Relaxed surfaces of YO2 (C2/m)

Miller indices refer to the conventional cell with roughly a = 6.8 Å, b = 3.7 Å, c = 6.2 Å, beta = 96.0°. A slab's termination, or an adsorbate's site, needn't be the most stable one. Unless it was free, the lattice is the bulk crystal's, which may come from another functional.

A (010) slab (24 O and 12 Y atoms), relaxed in r2SCAN:
36
Lattice="6.1874 0 0 0.7917 6.6519 0 0 0 24.6778" pbc="T T F"
O 3.083 2.7 7.622
O 3.896 3.952 7.622
O 0.971 0.916 7.709
O 6.008 5.736 7.709
Y 4.953 1.228 7.796
Y 2.026 5.424 7.796
O 3.525 0.596 9.545
Y 1.692 2.081 9.454
O 5.569 2.335 9.541
O 1.41 4.317 9.541
Y 5.287 4.571 9.454
O 3.454 6.055 9.545
O 1.02 0.982 11.389
Y 4.922 1.242 11.437
O 3.057 2.727 11.383
O 3.922 3.925 11.383
Y 2.057 5.41 11.437
O 5.959 5.669 11.389
Y 1.661 2.084 13.24
Y 5.318 4.568 13.24
O 3.526 0.599 13.295
O 5.563 2.343 13.288
O 1.416 4.308 13.288
O 3.453 6.053 13.295
O 1.014 0.991 15.137
O 3.059 2.729 15.133
O 3.92 3.922 15.133
O 5.965 5.661 15.137
Y 4.891 1.245 15.224
Y 2.088 5.407 15.224
Y 1.63 2.098 16.882
Y 5.349 4.554 16.882
O 5.612 2.41 16.969
O 1.367 4.242 16.969
O 3.5 0.626 17.056
O 3.479 6.026 17.056

A (010) slab (36 O and 18 Y atoms), relaxed in r2SCAN with the first 18 atoms held:
54
Lattice="6.1874 0 0 0.7917 6.6519 0 0 0 30.3045" pbc="T T F"
O 3.529 0.596 13.277
Y 1.667 2.079 13.277
O 5.567 2.344 13.277
O 1.412 4.308 13.277
Y 5.312 4.573 13.277
O 3.45 6.056 13.277
O 1.017 0.982 15.152
Y 4.916 1.247 15.152
O 3.054 2.73 15.152
O 3.925 3.922 15.152
Y 2.063 5.405 15.152
O 5.963 5.67 15.152
O 3.529 0.596 17.028
Y 1.667 2.079 17.028
O 5.567 2.344 17.028
O 1.412 4.308 17.028
Y 5.312 4.573 17.028
O 3.45 6.056 17.028
O 3.083 2.7 7.629
O 3.897 3.952 7.629
O 0.972 0.916 7.715
O 6.007 5.736 7.715
Y 4.954 1.229 7.796
Y 2.026 5.423 7.796
O 3.525 0.596 9.545
Y 1.693 2.081 9.465
O 5.57 2.335 9.541
O 1.409 4.317 9.541
Y 5.286 4.57 9.465
O 3.454 6.056 9.545
O 1.022 0.983 11.399
Y 4.925 1.241 11.426
O 3.057 2.726 11.394
O 3.922 3.926 11.394
Y 2.054 5.411 11.426
O 5.957 5.669 11.399
O 1.022 0.983 18.905
Y 4.925 1.241 18.878
O 3.057 2.726 18.911
O 3.922 3.926 18.911
Y 2.054 5.411 18.878
O 5.957 5.669 18.905
O 3.525 0.596 20.759
Y 1.693 2.081 20.84
O 5.57 2.335 20.764
O 1.409 4.317 20.764
Y 5.286 4.57 20.84
O 3.454 6.056 20.759
Y 4.954 1.229 22.508
Y 2.026 5.423 22.508
O 0.972 0.916 22.589
O 6.007 5.736 22.589
O 3.083 2.7 22.675
O 3.897 3.952 22.675
